Relaxed surfaces of NbAlO4 (C2/m)

Miller indices refer to the conventional cell with roughly a = 12.2 Å, b = 3.8 Å, c = 6.5 Å, beta = 107.3°. A slab's termination, or an adsorbate's site, needn't be the most stable one. Unless it was free, the lattice is the bulk crystal's, which may come from another functional.

A (001) slab with H2O added as an adsorbate (8 Al, 2 H, 8 Nb and 33 O atoms), relaxed in r2SCAN with the first 14 atoms held:
51
Lattice="1.8847 5.914 0 -7.5388 0 0 0 0 25.9406" pbc="T T F"
O -5.66 5.852 6.172
O -1.891 5.851 6.173
O -5.661 2.091 6.392
O -1.892 2.093 6.392
O -3.776 3.625 6.492
O -0.007 3.626 6.492
Al -3.776 1.696 6.613
Al -0.006 1.696 6.613
Nb -5.661 4.144 6.883
Nb -1.891 4.143 6.884
O -3.776 1.556 8.423
O -0.007 1.556 8.423
O -5.661 4.303 8.666
O -1.892 4.302 8.667
Nb -3.775 1.804 10.183
Nb -0.008 1.807 10.184
O -3.776 3.776 10.487
O -0.008 3.777 10.484
Al -5.658 4.178 10.53
Al -1.891 4.186 10.538
O -5.658 2.196 10.652
O -1.889 2.198 10.663
O 0.006 0.055 10.941
O -3.76 0.063 10.953
O -5.665 4.058 12.479
O -1.895 4.067 12.491
O -3.768 1.919 12.798
O 0.003 1.913 12.761
Al -5.651 5.849 12.893
Al -1.882 5.85 12.935
O -5.648 0.339 12.95
O -1.881 0.333 12.961
Nb -5.652 2.311 13.24
Nb -1.876 2.311 13.235
O -5.632 5.717 14.758
O -1.898 5.733 14.815
O -5.676 2.582 14.998
O -1.848 2.575 14.989
Nb -5.647 5.889 16.537
Nb -1.881 5.886 16.61
Al -5.64 2.43 16.797
Al -1.877 2.401 16.786
O -1.867 0.513 16.892
O -5.651 0.525 16.956
O -3.76 2.045 17
O 0.012 2.015 17.045
O -1.856 4.132 17.257
O -5.627 4.186 17.273
O -3.729 0.033 19.139
H -1.949 4.984 19.136
H -4.556 0.386 19.48

A (001) slab with H2O added as an adsorbate (8 Al, 2 H, 8 Nb and 33 O atoms), relaxed in r2SCAN with the first 14 atoms held:
51
Lattice="1.8847 5.914 0 -7.5388 0 0 0 0 25.9406" pbc="T T F"
O -5.66 5.852 6.172
O -1.891 5.851 6.173
O -5.661 2.091 6.392
O -1.892 2.093 6.392
O -3.776 3.625 6.492
O -0.007 3.626 6.492
Al -3.776 1.696 6.613
Al -0.006 1.696 6.613
Nb -5.661 4.144 6.883
Nb -1.891 4.143 6.884
O -3.776 1.556 8.423
O -0.007 1.556 8.423
O -5.661 4.303 8.666
O -1.892 4.302 8.667
Nb -3.779 1.809 10.182
Nb -0.005 1.806 10.185
O -3.775 3.778 10.484
O -0.007 3.777 10.481
Al -5.661 4.17 10.535
Al -1.892 4.181 10.532
O -5.661 2.182 10.639
O -1.891 2.178 10.666
O -0.001 0.048 10.948
O -3.782 0.059 10.948
O -5.66 4.04 12.499
O -1.893 4.055 12.479
O -3.783 1.934 12.801
O 0.002 1.932 12.774
O -1.894 0.336 12.932
Al -5.657 5.842 12.877
Al -1.894 5.847 12.89
O -5.658 0.34 12.962
Nb -1.887 2.302 13.238
Nb -5.663 2.306 13.312
O -5.67 5.724 14.727
O -1.883 5.685 14.751
O -1.87 2.541 15.004
O -5.675 2.531 15.082
Nb -1.892 5.846 16.53
Nb -5.658 5.894 16.504
Al -1.907 2.388 16.804
O -1.897 0.428 16.911
O -5.656 0.467 16.894
Al -5.591 2.39 16.949
O -3.734 1.99 17.037
O -0.061 1.995 17.1
O -5.624 4.208 17.238
O -1.905 4.147 17.269
H -6.81 2.249 18.872
O -5.839 2.273 18.981
H -5.634 3.174 19.261

A (001) slab with H2O added as an adsorbate (8 Al, 2 H, 8 Nb and 33 O atoms), relaxed in r2SCAN with the first 14 atoms held:
51
Lattice="1.8847 5.914 0 -7.5388 0 0 0 0 25.9406" pbc="T T F"
O -5.66 5.852 6.172
O -1.891 5.851 6.173
O -5.661 2.091 6.392
O -1.892 2.093 6.392
O -3.776 3.625 6.492
O -0.007 3.626 6.492
Al -3.776 1.696 6.613
Al -0.006 1.696 6.613
Nb -5.661 4.144 6.883
Nb -1.891 4.143 6.884
O -3.776 1.556 8.423
O -0.007 1.556 8.423
O -5.661 4.303 8.666
O -1.892 4.302 8.667
Nb -3.779 1.809 10.181
Nb -0.005 1.807 10.184
O -3.776 3.778 10.486
O -0.009 3.777 10.483
Al -5.663 4.167 10.537
Al -1.892 4.176 10.533
O -5.661 2.184 10.624
O -1.892 2.175 10.663
O -0.013 0.048 10.95
O -3.775 0.058 10.952
O -5.659 4.038 12.503
O -1.896 4.039 12.477
O -3.779 1.949 12.838
O 0 1.952 12.793
O -5.659 0.374 12.913
Al -1.912 5.843 12.882
Al -5.645 5.85 12.868
O -1.902 0.35 12.953
Nb -5.658 2.318 13.348
Nb -1.881 2.302 13.272
O -1.999 5.605 14.703
O -5.607 5.754 14.686
O -1.837 2.528 15.062
O -5.627 2.555 15.125
Nb -1.924 5.741 16.488
Nb -5.651 5.808 16.473
O -0.039 5.674 16.688
O -5.693 0.603 16.821
Al -2.003 2.507 16.841
Al -5.262 2.398 17.017
O -3.569 1.778 17.115
O -5.175 4.187 17.116
O -0.536 1.723 17.404
O -2.191 4.144 17.373
H 0.23 2.089 18.087
O -6.121 2.366 18.623
H -6.123 3.218 19.064

A (001) slab with NH3 added as an adsorbate (8 Al, 3 H, 1 N, 8 Nb and 32 O atoms), relaxed in r2SCAN with the first 14 atoms held:
52
Lattice="1.8847 5.914 0 -7.5388 0 0 0 0 25.9406" pbc="T T F"
O -5.66 5.852 6.172
O -1.891 5.851 6.173
O -5.661 2.091 6.392
O -1.892 2.093 6.392
O -3.776 3.625 6.492
O -0.007 3.626 6.492
Al -3.776 1.696 6.613
Al -0.006 1.696 6.613
Nb -5.661 4.144 6.883
Nb -1.891 4.143 6.884
O -3.776 1.556 8.423
O -0.007 1.556 8.423
O -5.661 4.303 8.666
O -1.892 4.302 8.667
Nb -3.777 1.808 10.184
Nb -0.006 1.802 10.184
O -3.779 3.777 10.484
O -0.006 3.775 10.488
Al -5.662 4.189 10.539
Al -1.888 4.179 10.529
O -5.659 2.197 10.667
O -1.888 2.196 10.653
O -3.76 0.056 10.94
O 0.004 0.064 10.955
O -5.664 4.068 12.493
O -1.895 4.059 12.478
O -3.764 1.913 12.755
O -0.001 1.918 12.802
Al -1.882 5.849 12.891
O -5.65 0.331 12.952
O -1.879 0.337 12.964
Al -5.652 5.847 12.951
Nb -5.645 2.307 13.224
Nb -1.884 2.312 13.241
O -5.652 5.743 14.83
O -1.881 5.721 14.76
O -5.61 2.558 14.98
O -1.911 2.598 14.996
Nb -1.881 5.894 16.537
Nb -5.655 5.876 16.638
Al -5.654 2.403 16.77
Al -1.862 2.437 16.791
O -5.635 0.523 16.942
O -1.886 0.525 16.942
O -3.751 2.019 17.044
O 0.006 2.066 16.998
O -5.621 4.122 17.237
O -1.864 4.194 17.291
N 0.016 0.122 19.113
H -4.785 5.593 19.43
H -0.02 1.069 19.47
H 1.12 5.508 19.483

A (001) slab with NH3 added as an adsorbate (8 Al, 3 H, 1 N, 8 Nb and 32 O atoms), relaxed in r2SCAN with the first 14 atoms held:
52
Lattice="1.8847 5.914 0 -7.5388 0 0 0 0 25.9406" pbc="T T F"
O -5.66 5.852 6.172
O -1.891 5.851 6.173
O -5.661 2.091 6.392
O -1.892 2.093 6.392
O -3.776 3.625 6.492
O -0.007 3.626 6.492
Al -3.776 1.696 6.613
Al -0.006 1.696 6.613
Nb -5.661 4.144 6.883
Nb -1.891 4.143 6.884
O -3.776 1.556 8.423
O -0.007 1.556 8.423
O -5.661 4.303 8.666
O -1.892 4.302 8.667
Nb -3.779 1.81 10.182
Nb -0.005 1.805 10.184
O -3.775 3.779 10.484
O -0.007 3.776 10.482
Al -5.661 4.168 10.537
Al -1.891 4.182 10.531
O -5.661 2.182 10.634
O -1.891 2.178 10.668
O -0.001 0.047 10.949
O -3.781 0.059 10.946
O -5.659 4.037 12.502
O -1.893 4.057 12.478
O -3.784 1.935 12.798
O 0.002 1.933 12.782
O -1.895 0.337 12.932
Al -5.656 5.841 12.875
Al -1.895 5.85 12.885
O -5.657 0.343 12.96
Nb -1.889 2.304 13.236
Nb -5.662 2.305 13.325
O -5.664 5.716 14.72
O -1.886 5.69 14.748
O -1.887 2.55 15.002
O -5.664 2.512 15.097
Nb -5.658 5.893 16.496
Nb -1.89 5.852 16.526
Al -1.897 2.39 16.799
O -5.654 0.442 16.93
O -1.895 0.431 16.912
Al -5.652 2.391 16.986
O -3.732 1.979 17.062
O -0.05 1.994 17.064
O -5.654 4.214 17.24
O -1.897 4.15 17.284
N -5.664 2.303 19.053
H -5.697 1.366 19.434
H -6.476 2.819 19.37
H -4.827 2.766 19.384

A (001) slab (8 Al, 8 Nb and 32 O atoms), relaxed in r2SCAN with the first 14 atoms held:
48
Lattice="1.8847 5.914 0 -7.5388 0 0 0 0 25.9406" pbc="T T F"
O -5.66 5.852 6.172
O -1.891 5.851 6.173
O -5.661 2.091 6.392
O -1.892 2.093 6.392
O -3.776 3.625 6.492
O -0.007 3.626 6.492
Al -3.776 1.696 6.613
Al -0.006 1.696 6.613
Nb -5.661 4.144 6.883
Nb -1.891 4.143 6.884
O -3.776 1.556 8.423
O -0.007 1.556 8.423
O -5.661 4.303 8.666
O -1.892 4.302 8.667
Nb -3.777 1.807 10.184
Nb -0.007 1.807 10.184
O -3.776 3.778 10.481
O -0.007 3.778 10.481
Al -5.661 4.181 10.532
Al -1.892 4.181 10.533
O -5.661 2.18 10.66
O -1.892 2.18 10.661
O -3.776 0.055 10.948
O -0.006 0.055 10.948
O -5.661 4.052 12.486
O -1.892 4.052 12.485
O -3.776 1.928 12.773
O -0.006 1.928 12.773
Al -5.66 5.841 12.9
Al -1.891 5.841 12.9
O -5.661 0.329 12.951
O -1.891 0.33 12.951
Nb -5.66 2.301 13.25
Nb -1.891 2.301 13.25
O -5.66 5.723 14.766
O -1.891 5.722 14.765
O -5.66 2.549 15.012
O -1.891 2.55 15.011
Nb -5.66 5.879 16.549
Nb -1.891 5.879 16.549
Al -5.661 2.411 16.822
Al -1.891 2.411 16.821
O -5.66 0.483 16.944
O -1.891 0.484 16.943
O -3.775 2.016 17.041
O -0.006 2.016 17.041
O -5.662 4.17 17.26
O -1.891 4.17 17.259
